Relaxed point defects in MgHg (Pm-3m)

Each is one defect in a periodic cell, named by the atoms that it adds and removes. Nearby atoms may have rearranged, and its site needn't be the most stable one. Unless it was free, the lattice is the bulk crystal's, which may come from another functional.

One Mg vacancy (Hg27Mg26), relaxed in r2SCAN:
53
Lattice="10.3515 0 0 0 10.3515 0 0 0 10.3515" pbc="T T T"
Mg 3.501 0 0
Mg 6.85 0 0
Mg 3.416 3.416 0
Mg 6.936 3.416 0
Mg 0 3.501 0
Mg 0 6.85 0
Mg 3.416 6.936 0
Mg 6.936 6.936 0
Hg 1.603 1.603 1.603
Hg 8.749 1.603 1.603
Hg 1.603 8.749 1.603
Hg 8.749 8.749 1.603
Hg 5.176 1.737 1.737
Hg 1.737 5.176 1.737
Hg 5.176 5.176 1.706
Hg 8.614 5.176 1.737
Hg 5.176 8.614 1.737
Mg 3.416 0 3.416
Mg 6.936 0 3.416
Mg 0 3.416 3.416
Mg 3.433 3.433 3.433
Mg 6.918 3.433 3.433
Mg 0 6.936 3.416
Mg 3.433 6.918 3.433
Mg 6.918 6.918 3.433
Mg 0 0 3.501
Hg 1.737 1.737 5.176
Hg 5.176 1.706 5.176
Hg 8.614 1.737 5.176
Hg 1.706 5.176 5.176
Hg 5.176 5.176 5.176
Hg 8.646 5.176 5.176
Hg 1.737 8.614 5.176
Hg 5.176 8.646 5.176
Hg 8.614 8.614 5.176
Mg 0 0 6.85
Mg 3.416 0 6.936
Mg 6.936 0 6.936
Mg 0 3.416 6.936
Mg 3.433 3.433 6.918
Mg 6.918 3.433 6.918
Mg 0 6.936 6.936
Mg 3.433 6.918 6.918
Mg 6.918 6.918 6.918
Hg 5.176 1.737 8.614
Hg 1.737 5.176 8.614
Hg 5.176 5.176 8.646
Hg 8.614 5.176 8.614
Hg 5.176 8.614 8.614
Hg 1.603 1.603 8.749
Hg 8.749 1.603 8.749
Hg 1.603 8.749 8.749
Hg 8.749 8.749 8.749

One Hg vacancy (Hg26Mg27), relaxed in r2SCAN:
53
Lattice="10.3515 0 0 0 10.3515 0 0 0 10.3515" pbc="T T T"
Mg 0.04 0.04 0.04
Mg 3.41 0.04 0.04
Mg 6.901 0.026 0.026
Mg 0.04 3.41 0.04
Mg 3.41 3.41 0.04
Mg 6.901 3.424 0.026
Mg 0.026 6.901 0.026
Mg 3.424 6.901 0.026
Hg 5.087 1.725 1.725
Hg 8.715 1.725 1.725
Hg 1.725 5.087 1.725
Hg 5.177 5.177 1.725
Hg 8.625 5.177 1.725
Hg 5.177 8.625 1.725
Hg 8.625 8.625 1.725
Hg 1.725 8.715 1.725
Mg 0.04 0.04 3.41
Mg 3.41 0.04 3.41
Mg 6.901 0.026 3.424
Mg 0.04 3.41 3.41
Mg 3.41 3.41 3.41
Mg 6.901 3.424 3.424
Mg 0.026 6.901 3.424
Mg 3.424 6.901 3.424
Mg 6.901 6.901 3.475
Hg 1.725 1.725 5.087
Hg 5.146 5.146 5.146
Hg 8.656 5.146 5.146
Hg 5.146 8.656 5.146
Hg 8.656 8.656 5.146
Hg 5.177 1.725 5.177
Hg 8.625 1.725 5.177
Hg 1.725 5.177 5.177
Hg 1.725 8.625 5.177
Mg 0.026 0.026 6.901
Mg 3.424 0.026 6.901
Mg 0.026 3.424 6.901
Mg 3.424 3.424 6.901
Mg 6.901 3.475 6.901
Mg 3.475 6.901 6.901
Mg 6.901 6.901 6.901
Mg 10.327 6.901 6.901
Mg 6.901 10.327 6.901
Hg 5.177 1.725 8.625
Hg 8.625 1.725 8.625
Hg 1.725 5.177 8.625
Hg 1.725 8.625 8.625
Hg 1.725 1.725 8.715
Hg 5.146 5.146 8.656
Hg 8.656 5.146 8.656
Hg 5.146 8.656 8.656
Hg 8.656 8.656 8.656
Mg 6.901 6.901 10.327
